Relaxed crystal structures

AuSb7Te2 (R-3m), relaxed in PBEsol:
{"group": "R-3m", "cell": {"a": 4.301, "c": 52.093}, "sites": [["Au", "3a", 0, 0, 0], ["Sb", "6c", 0, 0, 0.6944], ["Sb", "6c", 0, 0, 0.3943], ["Te", "6c", 0, 0, 0.0975], ["Sb", "6c", 0, 0, 0.7997], ["Sb", "3b", 0, 0, 0.5]]}
